Relaxed structures from a DFT study of these cases:
- bis(ethylcyclopentadienyl)ruthenium adsorbed on a full inhibitor layer of bis(dimethylamino)dimethylsilane (bound by SiMe2(NMe2)2 → SiC4H12N* + C2H6N*; 1.1 per nm²), less one molecule per cell, on bare TiN(100)
- the reaction Ru(EtCp)2 → C14H17Ru* + H* (by C-H scission, on the surface's metal atoms; Ru(EtCp)2 = bis(ethylcyclopentadienyl)ruthenium) at a full inhibitor layer of bis(dimethylamino)dimethylsilane (bound by SiMe2(NMe2)2 → SiC4H12N* + C2H6N*; 1.1 per nm²), less one molecule per cell, on bare TiN(100)
- the reaction [C2H6N]* + Ru(EtCp)2 → EtCp* + [C2H6N]Ru(EtCp) (Ru(EtCp)2 = bis(ethylcyclopentadienyl)ruthenium) at a full inhibitor layer of bis(dimethylamino)dimethylsilane (bound by SiMe2(NMe2)2 → SiC4H12N* + C2H6N*; 1.1 per nm²), less one molecule per cell, on bare TiN(100)
- the reaction [C2H6N]* + Ru(EtCp)2 → EtCp* + [C2H6N]Ru(EtCp) (Ru(EtCp)2 = bis(ethylcyclopentadienyl)ruthenium) at a full inhibitor layer of bis(dimethylamino)dimethylsilane (bound by SiMe2(NMe2)2 → SiC4H12N* + C2H6N*; 1.1 per nm²) on bare TiN(100)
- bis(ethylcyclopentadienyl)ruthenium adsorbed on a full inhibitor layer of bis(dimethylamino)dimethylsilane (bound by SiMe2(NMe2)2 → SiC4H12N* + C2H6N*; 1.1 per nm²) on bare TiN(100)
- the reaction Ru(EtCp)2 → C14H17Ru* + H* (by C-H scission, on the surface's metal atoms; Ru(EtCp)2 = bis(ethylcyclopentadienyl)ruthenium) at a full inhibitor layer of bis(dimethylamino)dimethylsilane (bound by SiMe2(NMe2)2 → SiC4H12N* + C2H6N*; 1.1 per nm²) on bare TiN(100)

They can include metastable forms and reference structures, such as a clean host or a free molecule. Learned potentials proposed many of the starting structures, and made any amorphous part.

A slab (C20H36N82RuSiTi80), relaxed in r2SCAN+rVV10 with the first 80 atoms held:
220
Lattice="13.3585 0 0 0 13.3585 0 0 0 30" pbc="T T F"
N 0 0 6
N 6.679 0 6
Ti 4.676 0.668 6
Ti 11.355 0.668 6
N 2.672 1.336 6
N 9.351 1.336 6
Ti 0.668 2.004 6
Ti 7.347 2.004 6
N 5.343 2.672 6
N 12.023 2.672 6
Ti 3.34 3.34 6
Ti 10.019 3.34 6
N 1.336 4.008 6
N 8.015 4.008 6
Ti 6.011 4.676 6
Ti 12.691 4.676 6
N 4.008 5.343 6
N 10.687 5.343 6
Ti 2.004 6.011 6
Ti 8.683 6.011 6
N 0 6.679 6
N 6.679 6.679 6
Ti 4.676 7.347 6
Ti 11.355 7.347 6
N 2.672 8.015 6
N 9.351 8.015 6
Ti 0.668 8.683 6
Ti 7.347 8.683 6
N 5.343 9.351 6
N 12.023 9.351 6
Ti 3.34 10.019 6
Ti 10.019 10.019 6
N 1.336 10.687 6
N 8.015 10.687 6
Ti 6.011 11.355 6
Ti 12.691 11.355 6
N 4.008 12.023 6
N 10.687 12.023 6
Ti 2.004 12.691 6
Ti 8.683 12.691 6
Ti 0 0 8.112
Ti 6.679 0 8.112
N 4.676 0.668 8.112
N 11.355 0.668 8.112
Ti 2.672 1.336 8.112
Ti 9.351 1.336 8.112
N 0.668 2.004 8.112
N 7.347 2.004 8.112
Ti 5.343 2.672 8.112
Ti 12.023 2.672 8.112
N 3.34 3.34 8.112
N 10.019 3.34 8.112
Ti 1.336 4.008 8.112
Ti 8.015 4.008 8.112
N 6.011 4.676 8.112
N 12.691 4.676 8.112
Ti 4.008 5.343 8.112
Ti 10.687 5.343 8.112
N 2.004 6.011 8.112
N 8.683 6.011 8.112
Ti 0 6.679 8.112
Ti 6.679 6.679 8.112
N 4.676 7.347 8.112
N 11.355 7.347 8.112
Ti 2.672 8.015 8.112
Ti 9.351 8.015 8.112
N 0.668 8.683 8.112
N 7.347 8.683 8.112
Ti 5.343 9.351 8.112
Ti 12.023 9.351 8.112
N 3.34 10.019 8.112
N 10.019 10.019 8.112
Ti 1.336 10.687 8.112
Ti 8.015 10.687 8.112
N 6.011 11.355 8.112
N 12.691 11.355 8.112
Ti 4.008 12.023 8.112
Ti 10.687 12.023 8.112
N 2.004 12.691 8.112
N 8.683 12.691 8.112
Ti 4.69 0.665 10.237
Ti 11.355 0.653 10.221
N 2.675 1.331 10.24
N 9.356 1.333 10.239
Ti 0.673 2.011 10.223
Ti 7.34 1.989 10.235
N 5.344 2.668 10.232
N 12.022 2.67 10.238
Ti 3.341 3.328 10.224
Ti 10.02 3.338 10.218
N 1.334 4.014 10.237
N 8.019 4.007 10.235
Ti 6.008 4.667 10.228
Ti 12.683 4.685 10.219
N 4.008 5.352 10.235
N 10.691 5.357 10.245
Ti 2.004 6.015 10.218
Ti 8.696 6.015 10.216
N 0.002 6.685 10.243
N 6.685 6.678 10.234
Ti 4.691 7.373 10.201
Ti 11.372 7.389 10.236
N 2.666 8.017 10.236
N 9.344 8.018 10.232
Ti 0.635 8.703 10.218
Ti 7.314 8.698 10.215
Ti 3.37 10.009 10.232
Ti 10.055 10.006 10.21
N 8.017 10.684 10.238
Ti 12.672 11.316 10.212
Ti 5.991 11.353 10.236
N 4.003 12.023 10.245
Ti 2.006 12.684 10.241
Ti 8.669 12.692 10.246
N 13.355 13.348 10.24
N 6.678 13.351 10.244
N 5.343 9.353 10.259
N 12.022 9.352 10.261
N 1.339 10.685 10.257
N 10.682 12.02 10.252
Ti 9.377 1.349 12.234
Ti 2.58 1.364 12.23
Ti 12.034 2.673 12.231
Ti 5.364 2.775 12.237
Ti 1.333 4.031 12.229
Ti 8.036 4.014 12.222
Ti 3.99 5.35 12.219
Ti 10.686 5.334 12.237
Ti 0 6.704 12.237
Ti 6.683 6.661 12.221
Ti 2.688 8.014 12.223
Ti 9.36 8.011 12.225
Ti 8.001 10.67 12.219
Ti 3.967 11.932 12.244
Ti 13.353 13.357 12.223
N 4.673 7.322 12.307
N 0.7 8.672 12.293
N 7.355 8.671 12.342
N 9.955 9.994 12.252
Ti 1.303 10.673 12.271
N 12.697 11.358 12.299
Ti 10.667 12.005 12.297
Ti 6.807 13.338 12.319
N 11.365 0.67 12.375
N 0.662 2.01 12.399
N 7.354 2.015 12.365
N 3.332 3.346 12.38
N 10.028 3.344 12.391
N 6.015 4.688 12.399
N 12.688 4.689 12.387
N 2.003 6.022 12.392
N 8.694 6.01 12.382
N 11.358 7.37 12.376
N 3.329 10.01 12.386
N 6.006 11.349 12.358
N 1.995 12.693 12.397
N 8.704 12.677 12.411
Ti 5.364 9.317 12.546
N 4.659 0.681 12.671
Ti 12.02 9.422 12.717
H 12.98 8.784 14.332
Si 4.958 0.7 14.382
H 9.421 8.065 14.507
N 5.345 9.042 14.516
C 11.197 10.308 14.463
H 11.894 12.459 14.501
N 6.622 0.1 14.638
H 3.336 8.427 14.616
H 5.44 3.219 14.65
H 7.538 2.003 14.83
H 7.381 9.446 14.888
H 6.064 11.42 14.861
C 11.365 11.646 14.987
H 3.832 11.898 14.968
H 8.617 0.607 15.051
C 4.853 2.422 15.129
H 3.816 2.764 15.149
H 11.678 7.014 15.055
H 4.508 7.186 15.104
C 4.293 8.273 15.127
H 7.789 11.777 15.119
C 7.612 1.001 15.246
H 2.454 10.266 15.18
H 2.747 13.273 15.162
H 6.872 7.814 15.323
C 6.548 8.873 15.296
C 6.767 12.138 15.276
C 3.779 12.942 15.299
C 9.926 8.218 15.484
C 10.527 9.6 15.544
Ru 12.886 9.922 15.534
H 10.273 6.083 15.627
C 10.831 7.019 15.742
C 1.685 10.117 15.92
H 1.53 7.886 16.102
C 10.498 11.825 16.14
H 5.218 2.37 16.16
H 9.098 8.183 16.199
H 4.133 8.555 16.178
H 7.484 1.049 16.335
H 6.402 9.186 16.343
C 1.218 8.866 16.431
H 1.084 12.199 16.445
H 6.614 12.208 16.362
H 4.001 12.932 16.371
C 10.006 10.597 16.47
C 0.97 11.14 16.619
H 10.346 12.752 16.676
H 11.23 7.059 16.758
H 9.345 10.367 17.298
C 0.242 9.134 17.435
C 0.119 10.553 17.606
H 12.544 13.174 17.638
H 13.072 8.387 18.009
H 11.612 11.006 18.517
C 12.669 11.26 18.645
C 12.831 12.774 18.613
H 0.507 13.066 18.806
H 12.202 13.248 19.367
H 12.961 10.883 19.632

A slab (C20H36N82RuSiTi80), relaxed in r2SCAN+rVV10 with the first 80 atoms held:
220
Lattice="13.3585 0 0 0 13.3585 0 0 0 30" pbc="T T F"
N 0 0 6
N 6.679 0 6
Ti 4.676 0.668 6
Ti 11.355 0.668 6
N 2.672 1.336 6
N 9.351 1.336 6
Ti 0.668 2.004 6
Ti 7.347 2.004 6
N 5.343 2.672 6
N 12.023 2.672 6
Ti 3.34 3.34 6
Ti 10.019 3.34 6
N 1.336 4.008 6
N 8.015 4.008 6
Ti 6.011 4.676 6
Ti 12.691 4.676 6
N 4.008 5.343 6
N 10.687 5.343 6
Ti 2.004 6.011 6
Ti 8.683 6.011 6
N 0 6.679 6
N 6.679 6.679 6
Ti 4.676 7.347 6
Ti 11.355 7.347 6
N 2.672 8.015 6
N 9.351 8.015 6
Ti 0.668 8.683 6
Ti 7.347 8.683 6
N 5.343 9.351 6
N 12.023 9.351 6
Ti 3.34 10.019 6
Ti 10.019 10.019 6
N 1.336 10.687 6
N 8.015 10.687 6
Ti 6.011 11.355 6
Ti 12.691 11.355 6
N 4.008 12.023 6
N 10.687 12.023 6
Ti 2.004 12.691 6
Ti 8.683 12.691 6
Ti 0 0 8.112
Ti 6.679 0 8.112
N 4.676 0.668 8.112
N 11.355 0.668 8.112
Ti 2.672 1.336 8.112
Ti 9.351 1.336 8.112
N 0.668 2.004 8.112
N 7.347 2.004 8.112
Ti 5.343 2.672 8.112
Ti 12.023 2.672 8.112
N 3.34 3.34 8.112
N 10.019 3.34 8.112
Ti 1.336 4.008 8.112
Ti 8.015 4.008 8.112
N 6.011 4.676 8.112
N 12.691 4.676 8.112
Ti 4.008 5.343 8.112
Ti 10.687 5.343 8.112
N 2.004 6.011 8.112
N 8.683 6.011 8.112
Ti 0 6.679 8.112
Ti 6.679 6.679 8.112
N 4.676 7.347 8.112
N 11.355 7.347 8.112
Ti 2.672 8.015 8.112
Ti 9.351 8.015 8.112
N 0.668 8.683 8.112
N 7.347 8.683 8.112
Ti 5.343 9.351 8.112
Ti 12.023 9.351 8.112
N 3.34 10.019 8.112
N 10.019 10.019 8.112
Ti 1.336 10.687 8.112
Ti 8.015 10.687 8.112
N 6.011 11.355 8.112
N 12.691 11.355 8.112
Ti 4.008 12.023 8.112
Ti 10.687 12.023 8.112
N 2.004 12.691 8.112
N 8.683 12.691 8.112
Ti 4.69 0.668 10.228
Ti 11.352 0.653 10.221
N 2.674 1.33 10.236
N 9.355 1.334 10.238
Ti 0.67 2.006 10.216
Ti 7.337 1.988 10.238
N 5.344 2.669 10.226
N 12.022 2.668 10.235
Ti 3.346 3.33 10.222
Ti 10.021 3.335 10.214
N 1.336 4.013 10.234
N 8.019 4.007 10.233
Ti 6.008 4.669 10.226
Ti 12.686 4.682 10.218
N 10.687 5.348 10.233
N 4.006 5.355 10.236
Ti 1.999 6.026 10.226
Ti 8.687 6.018 10.214
N 6.68 6.68 10.228
Ti 4.685 7.377 10.215
Ti 11.373 7.361 10.21
N 9.346 8.02 10.236
Ti 0.645 8.702 10.217
Ti 7.31 8.698 10.213
Ti 10.038 10.019 10.193
N 8.019 10.686 10.245
Ti 12.686 11.337 10.204
Ti 6 11.351 10.248
Ti 2.008 12.674 10.237
Ti 8.67 12.695 10.247
N -0.001 13.353 10.237
N 0.003 6.687 10.258
N 2.664 8.02 10.255
N 5.344 9.356 10.267
N 12.02 9.351 10.252
Ti 3.37 10.005 10.25
N 1.342 10.678 10.263
N 4.009 12.021 10.254
N 10.685 12.021 10.253
N 6.678 13.351 10.251
Ti 13.347 0 12.222
Ti 9.385 1.348 12.231
Ti 2.577 1.355 12.224
Ti 12.038 2.678 12.229
Ti 5.36 2.782 12.233
Ti 1.338 4.019 12.219
Ti 8.036 4.012 12.217
Ti 3.987 5.346 12.215
Ti 10.676 5.334 12.221
Ti 6.678 6.663 12.224
Ti 9.362 8.02 12.226
Ti 8.024 10.672 12.241
Ti 3.976 11.931 12.249
Ti 13.342 6.657 12.28
N 4.672 7.324 12.34
N 11.339 7.341 12.303
Ti 2.706 8.021 12.271
N 0.65 8.671 12.34
N 7.367 8.677 12.318
N 10.007 10.015 12.25
Ti 1.303 10.71 12.318
N 12.708 11.365 12.253
Ti 10.674 11.997 12.309
Ti 6.808 13.345 12.326
N 11.366 0.666 12.394
N 0.663 2.008 12.394
N 7.354 2.019 12.362
N 3.33 3.346 12.376
N 10.024 3.34 12.389
N 6.015 4.689 12.393
N 12.688 4.681 12.406
N 2.008 6.01 12.363
N 8.691 6.009 12.366
Ti 11.988 9.352 12.448
N 3.355 10.01 12.399
N 6.014 11.355 12.373
N 1.998 12.694 12.408
N 8.704 12.688 12.405
Ti 5.397 9.316 12.599
N 4.651 0.689 12.675
H 0.866 10.332 14.268
Si 4.939 0.803 14.379
H 7.141 7.579 14.431
Ru 0.42 8.726 14.453
N 6.597 0.186 14.647
H 5.5 3.336 14.574
H 9.349 7.172 14.559
N 5.59 9.005 14.551
C 11.805 9.548 14.624
H 12.326 11.725 14.709
H 7.519 2.083 14.842
H 1.023 5.761 14.794
H 11.047 6.859 14.812
C 11.554 10.971 14.765
H 6.025 11.524 14.827
H 3.147 7.454 14.933
C 10.549 8.927 15.006
H 3.481 12.191 14.988
H 8.592 0.693 15.062
C 4.895 2.559 15.063
H 3.867 2.925 15.088
C 6.303 7.867 15.077
H 5.645 6.988 15.217
C 10.216 7.469 15.173
H 4.041 10.248 15.215
C 10.233 11.193 15.159
H 7.714 11.847 15.17
C 7.586 1.082 15.259
C 1.037 6.726 15.279
C 2.158 7.623 15.342
C 9.611 9.93 15.296
C 6.701 12.231 15.295
H 2.735 0.362 15.379
H 9.805 12.157 15.398
C 3.693 13.19 15.377
C 4.805 9.579 15.615
H 8.58 9.75 15.585
H 5.267 2.512 16.092
C 13.353 7.269 16.073
H 6.749 8.083 16.061
C 1.762 8.716 16.176
H 4.3 8.801 16.199
H 7.457 1.131 16.348
H 12.406 6.796 16.262
H 5.421 10.141 16.335
H 2.358 9.579 16.413
H 6.487 12.297 16.37
H 4.017 13.078 16.417
C 9.851 7.1 16.614
C 0.435 8.509 16.649
H 9.634 6.032 16.706
H 0.312 11.264 16.805
H 8.97 7.655 16.939
H 10.656 7.352 17.307
H 12.001 9.433 17.29
C 13.041 9.365 17.618
C 0.262 10.765 17.774
H 1.268 10.74 18.2
H 12.996 11.367 18.435
H 13.033 8.86 18.593

A slab (C6H18N82SiTi80), relaxed in r2SCAN+rVV10 with the first 80 atoms held:
187
Lattice="13.3585 0 0 0 13.3585 0 0 0 25" pbc="T T F"
N 0 0 6
N 6.679 0 6
Ti 4.676 0.668 6
Ti 11.355 0.668 6
N 2.672 1.336 6
N 9.351 1.336 6
Ti 0.668 2.004 6
Ti 7.347 2.004 6
N 5.343 2.672 6
N 12.023 2.672 6
Ti 3.34 3.34 6
Ti 10.019 3.34 6
N 1.336 4.008 6
N 8.015 4.008 6
Ti 6.011 4.676 6
Ti 12.691 4.676 6
N 4.008 5.343 6
N 10.687 5.343 6
Ti 2.004 6.011 6
Ti 8.683 6.011 6
N 0 6.679 6
N 6.679 6.679 6
Ti 4.676 7.347 6
Ti 11.355 7.347 6
N 2.672 8.015 6
N 9.351 8.015 6
Ti 0.668 8.683 6
Ti 7.347 8.683 6
N 5.343 9.351 6
N 12.023 9.351 6
Ti 3.34 10.019 6
Ti 10.019 10.019 6
N 1.336 10.687 6
N 8.015 10.687 6
Ti 6.011 11.355 6
Ti 12.691 11.355 6
N 4.008 12.023 6
N 10.687 12.023 6
Ti 2.004 12.691 6
Ti 8.683 12.691 6
Ti 0 0 8.112
Ti 6.679 0 8.112
N 4.676 0.668 8.112
N 11.355 0.668 8.112
Ti 2.672 1.336 8.112
Ti 9.351 1.336 8.112
N 0.668 2.004 8.112
N 7.347 2.004 8.112
Ti 5.343 2.672 8.112
Ti 12.023 2.672 8.112
N 3.34 3.34 8.112
N 10.019 3.34 8.112
Ti 1.336 4.008 8.112
Ti 8.015 4.008 8.112
N 6.011 4.676 8.112
N 12.691 4.676 8.112
Ti 4.008 5.343 8.112
Ti 10.687 5.343 8.112
N 2.004 6.011 8.112
N 8.683 6.011 8.112
Ti 0 6.679 8.112
Ti 6.679 6.679 8.112
N 4.676 7.347 8.112
N 11.355 7.347 8.112
Ti 2.672 8.015 8.112
Ti 9.351 8.015 8.112
N 0.668 8.683 8.112
N 7.347 8.683 8.112
Ti 5.343 9.351 8.112
Ti 12.023 9.351 8.112
N 3.34 10.019 8.112
N 10.019 10.019 8.112
Ti 1.336 10.687 8.112
Ti 8.015 10.687 8.112
N 6.011 11.355 8.112
N 12.691 11.355 8.112
Ti 4.008 12.023 8.112
Ti 10.687 12.023 8.112
N 2.004 12.691 8.112
N 8.683 12.691 8.112
Ti 4.692 0.662 10.224
Ti 11.356 0.667 10.211
N 2.677 1.331 10.241
N 9.355 1.339 10.234
Ti 0.67 2.003 10.222
Ti 7.339 1.99 10.234
N 5.343 2.669 10.238
N 12.022 2.673 10.238
Ti 3.341 3.329 10.224
Ti 10.019 3.344 10.213
N 1.334 4.009 10.237
N 8.015 4.01 10.236
Ti 6.006 4.672 10.227
Ti 12.688 4.681 10.217
N 10.687 5.346 10.237
N 4.006 5.351 10.238
Ti 2.004 6.012 10.217
Ti 8.688 6.019 10.216
N 0.003 6.68 10.239
N 6.679 6.68 10.238
Ti 11.359 7.347 10.221
Ti 4.682 7.373 10.209
N 2.67 8.015 10.236
N 9.343 8.019 10.24
Ti 0.665 8.685 10.219
Ti 7.313 8.696 10.221
N 12.022 9.351 10.237
Ti 3.373 10.011 10.23
Ti 10.022 10.014 10.217
N 1.341 10.684 10.238
N 8.016 10.686 10.239
Ti 6.003 11.352 10.241
Ti 12.688 11.354 10.211
N 4.009 12.023 10.239
N 10.682 12.023 10.239
Ti 2.011 12.69 10.231
Ti 8.664 12.699 10.235
N 6.677 13.353 10.243
N 13.357 13.356 10.237
N 5.344 9.353 10.261
Ti 2.581 1.367 12.23
Ti 9.375 1.358 12.225
Ti 12.033 2.673 12.231
Ti 5.36 2.767 12.234
Ti 1.334 4.024 12.228
Ti 8.031 4.014 12.224
Ti 3.986 5.349 12.224
Ti 10.685 5.343 12.23
Ti 0.002 6.679 12.233
Ti 6.678 6.666 12.229
Ti 2.671 8.02 12.23
Ti 9.355 8.012 12.227
Ti 12.021 9.354 12.23
Ti 1.31 10.687 12.223
Ti 8.018 10.669 12.226
Ti 3.97 11.933 12.24
Ti 10.679 12.025 12.23
Ti 13.346 13.345 12.228
N 4.667 7.324 12.329
Ti 6.808 13.344 12.315
N 11.359 0.671 12.384
N 0.662 2.007 12.399
N 7.353 2.017 12.371
N 3.333 3.343 12.386
N 10.026 3.345 12.389
N 6.011 4.683 12.402
N 12.689 4.682 12.387
N 2 6.017 12.388
N 8.689 6.014 12.386
N 11.354 7.348 12.386
N 0.661 8.684 12.387
N 7.355 8.676 12.364
N 3.328 10.016 12.371
N 10.02 10.012 12.388
N 6.014 11.358 12.351
N 12.685 11.353 12.387
N 1.996 12.691 12.387
N 8.71 12.687 12.4
Ti 5.357 9.328 12.534
N 4.657 0.677 12.686
Si 4.906 0.53 14.395
N 5.27 9.151 14.527
N 6.616 0.054 14.649
H 3.175 9.083 14.676
H 3.953 11.552 14.743
H 7.357 2.027 14.86
H 5.16 3.007 14.896
H 7.335 9.172 14.925
H 6.209 11.336 14.86
H 7.912 11.808 15.047
H 8.557 0.744 15.072
H 3.994 7.559 15.116
H 2.781 12.828 15.125
C 4.066 8.665 15.157
C 3.838 12.559 15.173
C 7.517 1.033 15.27
C 4.608 2.147 15.296
H 3.548 2.414 15.251
H 6.547 7.633 15.298
C 6.411 8.735 15.307
C 6.876 12.098 15.258
H 4.02 8.944 16.222
H 4.118 12.449 16.226
H 4.892 2.052 16.349
H 7.381 1.061 16.359
H 6.304 9.024 16.365
H 6.76 12.141 16.35

A slab (C6H18N82SiTi80), relaxed in r2SCAN+rVV10 with the first 80 atoms held:
187
Lattice="13.3585 0 0 0 13.3585 0 0 0 25" pbc="T T F"
N 0 0 6
N 6.679 0 6
Ti 4.676 0.668 6
Ti 11.355 0.668 6
N 2.672 1.336 6
N 9.351 1.336 6
Ti 0.668 2.004 6
Ti 7.347 2.004 6
N 5.343 2.672 6
N 12.023 2.672 6
Ti 3.34 3.34 6
Ti 10.019 3.34 6
N 1.336 4.008 6
N 8.015 4.008 6
Ti 6.011 4.676 6
Ti 12.691 4.676 6
N 4.008 5.343 6
N 10.687 5.343 6
Ti 2.004 6.011 6
Ti 8.683 6.011 6
N 0 6.679 6
N 6.679 6.679 6
Ti 4.676 7.347 6
Ti 11.355 7.347 6
N 2.672 8.015 6
N 9.351 8.015 6
Ti 0.668 8.683 6
Ti 7.347 8.683 6
N 5.343 9.351 6
N 12.023 9.351 6
Ti 3.34 10.019 6
Ti 10.019 10.019 6
N 1.336 10.687 6
N 8.015 10.687 6
Ti 6.011 11.355 6
Ti 12.691 11.355 6
N 4.008 12.023 6
N 10.687 12.023 6
Ti 2.004 12.691 6
Ti 8.683 12.691 6
Ti 0 0 8.112
Ti 6.679 0 8.112
N 4.676 0.668 8.112
N 11.355 0.668 8.112
Ti 2.672 1.336 8.112
Ti 9.351 1.336 8.112
N 0.668 2.004 8.112
N 7.347 2.004 8.112
Ti 5.343 2.672 8.112
Ti 12.023 2.672 8.112
N 3.34 3.34 8.112
N 10.019 3.34 8.112
Ti 1.336 4.008 8.112
Ti 8.015 4.008 8.112
N 6.011 4.676 8.112
N 12.691 4.676 8.112
Ti 4.008 5.343 8.112
Ti 10.687 5.343 8.112
N 2.004 6.011 8.112
N 8.683 6.011 8.112
Ti 0 6.679 8.112
Ti 6.679 6.679 8.112
N 4.676 7.347 8.112
N 11.355 7.347 8.112
Ti 2.672 8.015 8.112
Ti 9.351 8.015 8.112
N 0.668 8.683 8.112
N 7.347 8.683 8.112
Ti 5.343 9.351 8.112
Ti 12.023 9.351 8.112
N 3.34 10.019 8.112
N 10.019 10.019 8.112
Ti 1.336 10.687 8.112
Ti 8.015 10.687 8.112
N 6.011 11.355 8.112
N 12.691 11.355 8.112
Ti 4.008 12.023 8.112
Ti 10.687 12.023 8.112
N 2.004 12.691 8.112
N 8.683 12.691 8.112
Ti 4.692 0.663 10.226
Ti 11.355 0.667 10.211
N 2.677 1.331 10.241
N 9.354 1.339 10.234
Ti 0.67 2.003 10.222
Ti 7.339 1.99 10.234
N 5.343 2.669 10.238
N 12.022 2.673 10.237
Ti 3.341 3.329 10.223
Ti 10.02 3.343 10.213
N 1.334 4.009 10.237
N 8.016 4.01 10.236
Ti 6.007 4.671 10.227
Ti 12.688 4.68 10.217
N 10.687 5.345 10.237
N 4.007 5.351 10.238
Ti 2.005 6.011 10.217
Ti 8.688 6.019 10.216
N 0.003 6.68 10.239
N 6.679 6.68 10.238
Ti 11.359 7.346 10.221
Ti 4.682 7.373 10.208
N 2.67 8.015 10.236
N 9.343 8.019 10.24
Ti 0.665 8.685 10.219
Ti 7.312 8.696 10.221
N 12.022 9.351 10.237
Ti 3.373 10.012 10.23
Ti 10.022 10.013 10.217
N 1.342 10.683 10.238
N 8.015 10.686 10.239
Ti 6.002 11.352 10.242
Ti 12.688 11.354 10.211
N 4.008 12.024 10.239
N 10.682 12.023 10.238
Ti 2.01 12.69 10.23
Ti 8.663 12.698 10.235
N 6.677 13.353 10.244
N 13.356 13.356 10.237
N 5.344 9.353 10.262
Ti 2.58 1.367 12.23
Ti 9.374 1.357 12.225
Ti 12.033 2.673 12.231
Ti 5.361 2.767 12.233
Ti 1.334 4.024 12.228
Ti 8.032 4.014 12.223
Ti 3.987 5.349 12.224
Ti 10.685 5.342 12.23
Ti 0.002 6.679 12.232
Ti 6.678 6.665 12.228
Ti 2.672 8.019 12.23
Ti 9.356 8.012 12.226
Ti 12.021 9.354 12.229
Ti 1.309 10.687 12.223
Ti 8.018 10.67 12.226
Ti 3.97 11.931 12.24
Ti 10.679 12.025 12.23
Ti 13.345 13.345 12.228
N 4.667 7.323 12.328
Ti 6.807 13.344 12.315
N 11.359 0.67 12.384
N 0.662 2.007 12.4
N 7.353 2.017 12.371
N 3.334 3.343 12.386
N 10.026 3.345 12.389
N 6.011 4.683 12.402
N 12.689 4.682 12.387
N 2 6.017 12.388
N 8.689 6.014 12.386
N 11.355 7.347 12.386
N 0.661 8.684 12.386
N 7.356 8.675 12.363
N 3.328 10.016 12.371
N 10.02 10.012 12.388
N 6.014 11.357 12.352
N 12.685 11.353 12.386
N 1.996 12.691 12.386
N 8.709 12.687 12.4
Ti 5.359 9.326 12.538
N 4.657 0.678 12.684
Si 4.9 0.525 14.393
N 5.279 9.15 14.529
N 6.613 0.059 14.649
H 3.185 9.07 14.678
H 3.966 11.537 14.726
H 7.341 2.038 14.865
H 5.14 2.996 14.917
H 7.348 9.165 14.908
H 6.222 11.339 14.855
H 8.548 0.763 15.075
H 7.921 11.824 15.053
H 2.782 12.8 15.116
H 3.525 2.397 15.249
H 4.014 7.563 15.155
C 4.079 8.67 15.169
C 3.841 12.54 15.161
C 7.506 1.044 15.273
C 4.584 2.133 15.304
C 6.423 8.756 15.317
C 6.88 12.105 15.259
H 6.546 7.653 15.356
H 4.029 8.975 16.226
H 4.124 12.426 16.214
H 7.369 1.068 16.362
H 4.856 2.028 16.359
H 6.329 9.093 16.363
H 6.758 12.145 16.35
